Relaxed structures: Fm-3m RbF(100) on R3m BaTiO3(11-20)

6 cells of RbF(100) on 4 of BaTiO3(11-20), with [001] along [1-102]; the film is strained by +1.4% and −4.5% in the plane and +1.0% along its normal. The learned potential PET-MAD placed the film on the substrate, for up to three pairs of terminations. DFT then relaxed up to 6 Å on each side of the interface, with the rest of the substrate held and the rest of the film rigid, and the same atoms of each slab alone.

The interface (28 Ba, 42 F, 84 O, 42 Rb and 28 Ti atoms), relaxed in r2SCAN+rVV10:
224
Lattice="0.0153 5.6645 0 -16.0062 0 0 0 0 51.84" pbc="T T F"
O -14.031 4.232 6.503
O -10.03 4.232 6.503
O -6.028 4.232 6.503
O -2.026 4.232 6.503
Ba -12.009 5.642 7.535
Ba -8.007 5.642 7.535
Ba -4.006 5.642 7.535
Ba -0.004 5.642 7.535
O -12.046 2.667 7.678
O -8.044 2.667 7.678
O -4.043 2.667 7.678
O -0.041 2.667 7.678
Ti -14.002 3.031 7.758
Ti -10 3.031 7.758
Ti -5.999 3.031 7.758
Ti -1.997 3.031 7.758
O -14.049 1.244 9.018
O -10.047 1.244 9.018
O -6.046 1.244 9.018
O -2.044 1.244 9.018
O -14.036 4.158 9.169
O -10.034 4.158 9.169
O -6.033 4.158 9.169
O -2.031 4.158 9.169
Ti -13.948 0.079 10.476
Ti -9.947 0.079 10.476
Ti -5.945 0.079 10.476
Ti -1.943 0.079 10.476
Ba -12 2.823 10.533
Ba -7.999 2.823 10.533
Ba -3.997 2.823 10.533
Ba 0.005 2.823 10.533
O -12.066 5.612 10.48
O -8.064 5.612 10.48
O -4.062 5.612 10.48
O -0.061 5.612 10.48
O -14.045 1.338 11.898
O -10.043 1.338 11.898
O -6.042 1.338 11.898
O -2.04 1.338 11.898
O -14.037 4.17 11.933
O -10.036 4.17 11.933
O -6.034 4.17 11.933
O -2.033 4.17 11.933
O -12.065 2.771 13.329
O -8.064 2.771 13.329
O -4.062 2.771 13.329
O -0.06 2.771 13.329
Ti -13.959 2.886 13.329
Ti -9.958 2.886 13.329
Ti -5.956 2.886 13.329
Ti -1.955 2.886 13.329
Ba -11.992 5.661 13.329
Ba -7.99 5.661 13.329
Ba -3.989 5.661 13.329
Ba 0.013 5.661 13.329
O -14.037 4.17 14.724
O -10.036 4.17 14.724
O -6.034 4.17 14.724
O -2.033 4.17 14.724
O -14.045 1.338 14.76
O -10.043 1.338 14.76
O -6.042 1.338 14.76
O -2.04 1.338 14.76
Ti -13.967 0.054 16.155
Ti -9.966 0.054 16.155
Ti -5.964 0.054 16.155
Ti -1.962 0.054 16.155
Ba -12 2.829 16.155
Ba -7.998 2.829 16.155
Ba -3.997 2.829 16.155
Ba 0.005 2.829 16.155
O -12.057 5.604 16.155
O -8.056 5.604 16.155
O -4.054 5.604 16.155
O -0.053 5.604 16.155
O -14.045 1.338 17.551
O -10.043 1.338 17.551
O -6.042 1.338 17.551
O -2.04 1.338 17.551
O -14.037 4.17 17.587
O -10.036 4.17 17.587
O -6.034 4.17 17.587
O -2.033 4.17 17.587
O -12.065 2.771 18.982
O -8.064 2.771 18.982
O -4.062 2.771 18.982
O -0.06 2.771 18.982
Ti -13.959 2.886 18.982
Ti -9.958 2.886 18.982
Ti -5.956 2.886 18.982
Ti -1.955 2.886 18.982
Ba -11.992 5.661 18.982
Ba -7.99 5.661 18.982
Ba -3.989 5.661 18.982
Ba 0.013 5.661 18.982
O -10.049 1.347 20.431
O -6.036 1.344 20.439
O -14.043 4.156 20.358
O -10.039 4.166 20.358
O -6.034 4.165 20.359
O -2.027 4.152 20.362
O -14.047 1.346 20.464
O -2.04 1.343 20.468
Ba -8 2.796 21.748
Ti -9.979 0.055 21.799
Ti -5.914 0.056 21.814
Ba -12.017 2.815 21.782
Ba -3.982 2.81 21.795
Ba -0.002 2.827 21.799
O -12.064 5.59 21.817
O -8.079 5.6 21.82
O -4.054 5.586 21.811
Ti -13.953 0.087 21.868
Ti -1.94 0.089 21.878
O -0.059 5.611 21.852
O -10.015 4.13 23.138
O -6.048 4.137 23.131
O -14.039 4.153 23.151
O -2.036 4.152 23.166
O -14.035 1.249 23.329
O -10.079 1.21 23.275
O -6.007 1.216 23.288
O -2.059 1.25 23.337
O -8.031 2.558 24.515
Ti -9.988 2.94 24.502
Ti -6.035 2.967 24.506
O -12.036 2.692 24.602
Ti -13.968 3.035 24.552
Ti -2.018 3.045 24.579
Ba -8.032 5.578 24.587
O -4.058 2.693 24.667
O -0.051 2.706 24.696
Ba -0.006 0.014 24.872
Ba -11.895 5.631 24.892
Ba -4.108 5.643 24.946
O -9.894 4.065 25.819
O -6.184 4.116 25.815
O -13.976 4.222 25.847
O -2.056 4.247 25.866
F -10.831 0.714 27.176
F -15.896 0.472 27.483
F -4.957 0.507 27.465
Rb -15.889 3.202 27.846
Rb -7.788 0.119 28.183
Rb -5.077 3.15 28.151
Rb -10.6 3.151 28.255
Rb -2.417 0.117 28.412
Rb -13.327 0.17 28.35
F -7.839 2.887 28.617
F -13.278 2.931 28.679
F -2.447 2.858 28.692
F -7.859 0.268 31.064
F -13.181 0.302 31.189
F -2.522 0.285 31.231
Rb -15.859 0.431 31.174
Rb -10.523 0.394 31.231
Rb -5.18 0.398 31.175
Rb -7.841 3.128 31.225
F -10.519 3.243 31.204
F -15.857 3.29 31.235
F -5.178 3.25 31.179
Rb -2.499 3.136 31.279
Rb -13.212 3.154 31.269
F -15.857 0.362 34.027
Rb -13.189 0.362 34.027
F -10.521 0.362 34.027
Rb -7.854 0.362 34.027
F -5.186 0.362 34.027
Rb -2.518 0.362 34.027
Rb -15.849 3.195 34.027
F -13.181 3.195 34.027
Rb -10.514 3.195 34.027
F -7.846 3.195 34.027
Rb -5.178 3.195 34.027
F -2.511 3.195 34.027
Rb -15.857 0.362 36.849
F -13.189 0.362 36.849
Rb -10.521 0.362 36.849
F -7.854 0.362 36.849
Rb -5.186 0.362 36.849
F -2.518 0.362 36.849
F -15.849 3.195 36.849
Rb -13.181 3.195 36.849
F -10.514 3.195 36.849
Rb -7.846 3.195 36.849
F -5.178 3.195 36.849
Rb -2.511 3.195 36.849
F -15.857 0.362 39.671
Rb -13.189 0.362 39.671
F -10.521 0.362 39.671
Rb -7.854 0.362 39.671
F -5.186 0.362 39.671
Rb -2.518 0.362 39.671
Rb -15.849 3.195 39.671
F -13.181 3.195 39.671
Rb -10.514 3.195 39.671
F -7.846 3.195 39.671
Rb -5.178 3.195 39.671
F -2.511 3.195 39.671
Rb -15.85 0.371 42.488
F -13.184 0.366 42.522
Rb -10.515 0.371 42.488
F -7.849 0.366 42.522
Rb -5.179 0.371 42.488
F -2.513 0.366 42.522
F -15.844 3.198 42.522
Rb -13.175 3.203 42.488
F -10.509 3.198 42.522
Rb -7.839 3.203 42.488
F -5.173 3.198 42.522
Rb -2.504 3.203 42.488
F -15.859 0.361 45.26
Rb -13.191 0.364 45.322
F -10.524 0.361 45.26
Rb -7.856 0.364 45.322
F -5.188 0.361 45.26
Rb -2.52 0.364 45.322
Rb -15.851 3.196 45.322
F -13.184 3.194 45.26
Rb -10.516 3.196 45.322
F -7.848 3.194 45.26
Rb -5.18 3.196 45.322
F -2.513 3.194 45.26

The strained slab of Fm-3m RbF(100) alone (42 F and 42 Rb atoms), relaxed in r2SCAN+rVV10:
84
Lattice="0.0153 5.6645 0 -16.0062 0 0 0 0 30.24" pbc="T T F"
Rb -13.191 0.375 6.647
Rb -7.856 0.375 6.647
Rb -2.521 0.375 6.647
Rb -15.851 3.207 6.647
Rb -10.516 3.207 6.647
Rb -5.181 3.207 6.647
F -15.86 0.374 6.709
F -10.524 0.374 6.709
F -5.189 0.374 6.709
F -13.184 3.206 6.709
F -7.849 3.206 6.709
F -2.513 3.206 6.709
Rb -15.858 0.374 9.484
F -13.192 0.374 9.452
Rb -10.523 0.374 9.484
F -7.856 0.374 9.452
Rb -5.187 0.374 9.484
F -2.521 0.374 9.452
F -15.852 3.207 9.452
Rb -13.183 3.207 9.484
F -10.516 3.207 9.452
Rb -7.847 3.207 9.484
F -5.181 3.207 9.452
Rb -2.512 3.207 9.484
F -15.857 0.374 12.299
Rb -13.189 0.374 12.299
F -10.521 0.374 12.299
Rb -7.854 0.374 12.299
F -5.186 0.374 12.299
Rb -2.518 0.374 12.299
Rb -15.849 3.206 12.299
F -13.182 3.206 12.299
Rb -10.514 3.206 12.299
F -7.846 3.206 12.299
Rb -5.178 3.206 12.299
F -2.511 3.206 12.299
Rb -15.857 0.374 15.121
F -13.189 0.374 15.121
Rb -10.521 0.374 15.121
F -7.854 0.374 15.121
Rb -5.186 0.374 15.121
F -2.518 0.374 15.121
F -15.849 3.206 15.121
Rb -13.182 3.206 15.121
F -10.514 3.206 15.121
Rb -7.846 3.206 15.121
F -5.178 3.206 15.121
Rb -2.511 3.206 15.121
F -15.857 0.374 17.943
Rb -13.189 0.374 17.943
F -10.521 0.374 17.943
Rb -7.854 0.374 17.943
F -5.186 0.374 17.943
Rb -2.518 0.374 17.943
Rb -15.849 3.206 17.943
F -13.182 3.206 17.943
Rb -10.514 3.206 17.943
F -7.846 3.206 17.943
Rb -5.178 3.206 17.943
F -2.511 3.206 17.943
Rb -15.85 0.382 20.76
F -13.184 0.377 20.793
Rb -10.515 0.382 20.76
F -7.849 0.377 20.793
Rb -5.179 0.382 20.76
F -2.514 0.377 20.793
F -15.844 3.209 20.793
Rb -13.175 3.214 20.76
F -10.509 3.209 20.793
Rb -7.839 3.214 20.76
F -5.173 3.209 20.793
Rb -2.504 3.214 20.76
F -15.86 0.373 23.532
F -10.524 0.373 23.532
F -5.189 0.373 23.532
F -13.184 3.205 23.532
F -7.849 3.205 23.532
F -2.513 3.205 23.532
Rb -13.191 0.375 23.593
Rb -7.856 0.375 23.593
Rb -2.52 0.375 23.593
Rb -15.851 3.207 23.593
Rb -10.516 3.207 23.593
Rb -5.18 3.207 23.593
